Relaxed structures from a DFT study of the etch step (*N)HfF3 + H2O(g) → *NH + HfF3(OH)(g) (H2O breaking the last Hf-N back bond; once the site has reacted with 2 HF; Hf in place of the reacting Si atom; the site also has a dative bond to *NH2) on β-Si3N4(0001) with 6.0 NH2 and 6.0 NH per nm²

They can include metastable forms, forms that only their symmetry keeps from distorting, and reference structures, such as a clean host or a free molecule. Many lattices were held, and may come from another functional. Learned potentials proposed many of the starting structures, and made any amorphous part.

A slab (46 H, 68 N and 44 Si atoms), relaxed in r2SCAN+rVV10 with the first 60 atoms held:
158
Lattice="13.1581 0 0 -6.5791 11.3953 0 0 0 25" pbc="T T F"
H 10.907 0.976 6
H 6.859 1.361 6
H 1.971 1.461 6
H 4.328 4.775 6
H 0.28 5.159 6
H 8.55 5.26 6
H -2.251 8.573 6
H 6.859 8.958 6
H 1.971 9.058 6
H 4.546 1.866 6.36
H -0.657 2.727 6.36
H 9.269 3.005 6.359
H -2.033 5.664 6.36
H 5.922 6.525 6.36
H 2.689 6.803 6.359
H 4.546 9.463 6.36
H -0.657 10.323 6.36
H -3.89 10.602 6.359
N 8.772 0 7.197
Si 10.487 0.212 7.197
Si 7.731 1.379 7.197
Si 1.52 2.207 7.197
N -0.203 2.392 7.197
N 4.609 2.426 7.197
N 8.752 2.779 7.197
N 2.193 3.798 7.197
Si 3.908 4.011 7.197
Si 1.152 5.177 7.197
Si 8.099 6.006 7.197
N -1.97 6.225 7.197
N 6.376 6.191 7.197
N 2.173 6.577 7.197
N -4.386 7.597 7.197
Si -2.672 7.809 7.197
Si 7.731 8.975 7.197
Si 1.52 9.804 7.197
N -0.203 9.989 7.197
N 4.609 10.023 7.197
N -4.406 10.375 7.197
N 4.386 0 8.649
N 10.985 1.02 8.649
N 1.97 1.372 8.649
N 6.783 1.406 8.649
Si 5.059 1.591 8.649
Si -1.152 2.42 8.649
Si 9.251 3.586 8.649
N -2.193 3.799 8.649
N 4.406 4.818 8.649
N 0.203 5.205 8.649
N 8.549 5.171 8.649
Si -1.52 5.389 8.649
Si 5.427 6.218 8.649
Si 2.672 7.384 8.649
N 4.386 7.597 8.649
N -2.173 8.617 8.649
N 1.97 8.969 8.649
N 6.782 9.003 8.649
Si 5.059 9.188 8.649
Si -1.152 10.017 8.649
Si -3.908 11.183 8.649
N 8.771 0.004 10.124
Si 10.492 0.202 10.101
Si 7.741 1.395 10.1
Si 1.501 2.216 10.089
N -0.224 2.392 10.101
N 4.631 2.419 10.094
N 8.761 2.798 10.098
Si 3.92 4.001 10.114
Si 1.16 5.189 10.111
Si 8.085 6.003 10.101
N -1.952 6.21 10.098
N 6.36 6.189 10.093
N 2.182 6.592 10.096
N 8.773 7.59 10.131
Si -2.664 7.793 10.101
Si 7.739 8.98 10.101
Si 1.509 9.811 10.096
N -0.214 9.982 10.091
N 4.619 10.013 10.093
N -4.39 10.369 10.09
N 2.198 3.803 10.154
N 2.032 1.344 11.449
Si 5.079 1.567 11.539
Si 2.675 7.416 11.544
N 1.96 8.984 11.548
Si -3.886 11.171 11.543
N 10.976 1.003 11.555
N 6.797 1.417 11.554
Si -1.167 2.403 11.573
Si 9.252 3.606 11.561
N 4.423 4.8 11.579
N 0.228 5.216 11.579
N 8.537 5.18 11.558
Si -1.497 5.386 11.563
Si 5.421 6.214 11.556
N 4.393 7.606 11.645
N -2.166 8.596 11.554
N 6.803 9.032 11.56
Si 5.082 9.197 11.558
Si -1.148 9.988 11.554
N -2.185 3.801 11.661
N -2.17 11.373 11.651
H 2.43 1.986 12.129
N 4.511 2.425 12.903
N 8.749 2.73 12.94
N -2.03 6.253 12.938
N 6.438 6.259 12.926
N 2.176 6.56 12.934
N -0.153 9.99 12.942
N 4.561 10.061 12.938
Si 10.464 0.235 13.026
Si 7.722 1.367 13.015
H 0.581 1.735 12.979
N -0.247 2.313 12.999
Si 8.128 6.035 13.01
Si -2.677 7.835 13.022
Si 7.73 8.995 13.028
Si 1.542 9.803 13.015
N -4.416 10.375 12.963
Si 3.975 4.037 13.078
Si 1.147 5.201 13.053
N -4.381 7.626 13.182
N 2.178 11.393 13.174
N 2.28 3.954 13.365
H 9.507 2.663 13.623
H -0.22 3.107 13.629
H -2.481 5.62 13.602
H 2.913 6.58 13.633
H 6.113 6.964 13.591
H 4.169 9.423 13.631
H -0.512 10.654 13.627
H 4.394 1.819 13.707
H 1.938 3.079 13.733
H -3.683 10.35 13.672
N 6.715 1.332 14.429
N 0.112 5.106 14.426
N 8.683 5.197 14.417
N -2.228 8.726 14.434
N 6.718 8.9 14.43
N 2.1 8.98 14.434
N 10.831 1.123 14.458
H 8.39 4.235 14.531
N 4.614 4.724 14.51
H 5.524 5.157 14.527
H -0.651 5.763 14.504
H 11.776 1.455 14.583
H 6.195 2.176 14.637
H 1.723 8.057 14.601
H -1.243 8.895 14.583
H 6.081 9.673 14.572
H 3.995 5.042 15.237
H 10.414 0.767 15.308
H 7.221 1.034 15.255
H 0.575 4.943 15.309
H 8.602 5.716 15.28
H -2.68 8.407 15.281
H 7.232 8.699 15.279
H 2.055 9.546 15.272

A slab (46 H, 68 N and 44 Si atoms), relaxed in r2SCAN+rVV10 with the first 60 atoms held:
158
Lattice="13.1581 0 0 -6.5791 11.3953 0 0 0 25" pbc="T T F"
H 10.907 0.976 6
H 6.859 1.361 6
H 1.971 1.461 6
H 4.328 4.775 6
H 0.28 5.159 6
H 8.55 5.26 6
H -2.251 8.573 6
H 6.859 8.958 6
H 1.971 9.058 6
H 4.546 1.866 6.36
H -0.657 2.727 6.36
H 9.269 3.005 6.359
H -2.033 5.664 6.36
H 5.922 6.525 6.36
H 2.689 6.803 6.359
H 4.546 9.463 6.36
H -0.657 10.323 6.36
H -3.89 10.602 6.359
N 8.772 0 7.197
Si 10.487 0.212 7.197
Si 7.731 1.379 7.197
Si 1.52 2.207 7.197
N -0.203 2.392 7.197
N 4.609 2.426 7.197
N 8.752 2.779 7.197
N 2.193 3.798 7.197
Si 3.908 4.011 7.197
Si 1.152 5.177 7.197
Si 8.099 6.006 7.197
N -1.97 6.225 7.197
N 6.376 6.191 7.197
N 2.173 6.577 7.197
N -4.386 7.597 7.197
Si -2.672 7.809 7.197
Si 7.731 8.975 7.197
Si 1.52 9.804 7.197
N -0.203 9.989 7.197
N 4.609 10.023 7.197
N -4.406 10.375 7.197
N 4.386 0 8.649
N 10.985 1.02 8.649
N 1.97 1.372 8.649
N 6.783 1.406 8.649
Si 5.059 1.591 8.649
Si -1.152 2.42 8.649
Si 9.251 3.586 8.649
N -2.193 3.799 8.649
N 4.406 4.818 8.649
N 0.203 5.205 8.649
N 8.549 5.171 8.649
Si -1.52 5.389 8.649
Si 5.427 6.218 8.649
Si 2.672 7.384 8.649
N 4.386 7.597 8.649
N -2.173 8.617 8.649
N 1.97 8.969 8.649
N 6.782 9.003 8.649
Si 5.059 9.188 8.649
Si -1.152 10.017 8.649
Si -3.908 11.183 8.649
N 8.771 0.003 10.124
Si 10.491 0.201 10.101
Si 7.74 1.395 10.1
Si 1.5 2.216 10.088
N -0.224 2.391 10.101
N 4.63 2.419 10.095
N 8.761 2.797 10.098
Si 3.918 4.001 10.11
Si 1.16 5.19 10.111
Si 8.087 6.003 10.101
N -1.954 6.211 10.097
N 6.362 6.19 10.091
N 2.184 6.591 10.097
N 8.774 7.591 10.13
Si -2.664 7.794 10.101
Si 7.738 8.979 10.101
Si 1.509 9.809 10.098
N -0.215 9.985 10.092
N 4.619 10.013 10.094
N -4.389 10.368 10.089
N 2.197 3.801 10.153
N 2.031 1.341 11.448
Si 5.078 1.573 11.544
Si 2.676 7.412 11.549
N 1.959 8.98 11.55
Si -3.887 11.168 11.543
N 10.976 1.003 11.554
N 6.795 1.422 11.555
Si -1.168 2.403 11.573
Si 9.252 3.605 11.561
N 4.423 4.803 11.57
N 0.225 5.218 11.576
N 8.54 5.18 11.557
Si -1.498 5.386 11.562
Si 5.424 6.217 11.553
N 4.393 7.605 11.643
N -2.167 8.6 11.553
N 6.803 9.03 11.56
Si 5.082 9.195 11.558
Si -1.148 9.992 11.556
N -2.185 3.801 11.662
N -2.171 11.378 11.659
H 2.448 1.98 12.116
N 4.507 2.436 12.912
N 8.749 2.73 12.941
N 6.44 6.246 12.921
N -2.029 6.255 12.936
N 2.182 6.554 12.94
N -0.151 9.991 12.942
N 4.564 10.06 12.939
Si 10.466 0.233 13.025
Si 7.724 1.365 13.013
H 0.557 1.701 12.995
N -0.249 2.31 12.999
Si 8.129 6.032 13.01
Si -2.677 7.835 13.021
Si 7.727 8.991 13.03
Si 1.543 9.8 13.017
N -4.418 10.373 12.964
Si 3.96 4.053 13.063
Si 1.143 5.203 13.053
N -4.38 7.624 13.182
N 2.179 11.392 13.171
N 2.269 3.946 13.356
H 9.511 2.658 13.621
H 1.905 3.041 13.609
H -0.222 3.093 13.642
H -2.478 5.622 13.6
H 2.941 6.525 13.621
H 6.093 6.916 13.609
H 4.166 9.424 13.63
H -0.508 10.654 13.629
H 4.324 1.813 13.69
H -3.683 10.344 13.67
N 6.714 1.321 14.425
N 0.106 5.1 14.425
N 8.684 5.199 14.419
N -2.228 8.726 14.433
N 6.72 8.896 14.432
N 2.109 8.982 14.432
N 10.827 1.121 14.46
H 8.406 4.235 14.54
N 4.529 4.888 14.453
H -0.65 5.764 14.511
H 11.773 1.448 14.592
H 6.167 2.152 14.613
H 5.507 5.103 14.575
H 1.784 8.037 14.585
H -1.242 8.889 14.584
H 6.075 9.662 14.576
H 10.411 0.754 15.306
H 7.221 1.046 15.258
H 4.044 4.7 15.318
H 0.582 4.943 15.302
H 8.621 5.722 15.282
H -2.681 8.403 15.279
H 7.23 8.691 15.282
H 2.055 9.533 15.279

A free molecule (3 F, 1 H, 1 Hf and 1 O atoms), relaxed in r2SCAN+rVV10:
6
pbc="F F F"
Hf -0.295 0.251 0.251
F -1.13 -0.828 1.568
F 0.747 1.572 1.126
F -1.634 1.104 -0.789
O 0.791 -0.822 -0.874
H 1.522 -1.278 -1.282

A free molecule (3 F, 1 H, 1 Hf and 1 O atoms), relaxed in r2SCAN+rVV10:
6
pbc="F F F"
Hf 0.277 0.317 -0.192
F 1.227 1.322 1.109
F 1.519 -0.571 -1.318
F -0.75 1.497 -1.264
O -0.852 -0.943 0.659
H -1.422 -1.623 1.006
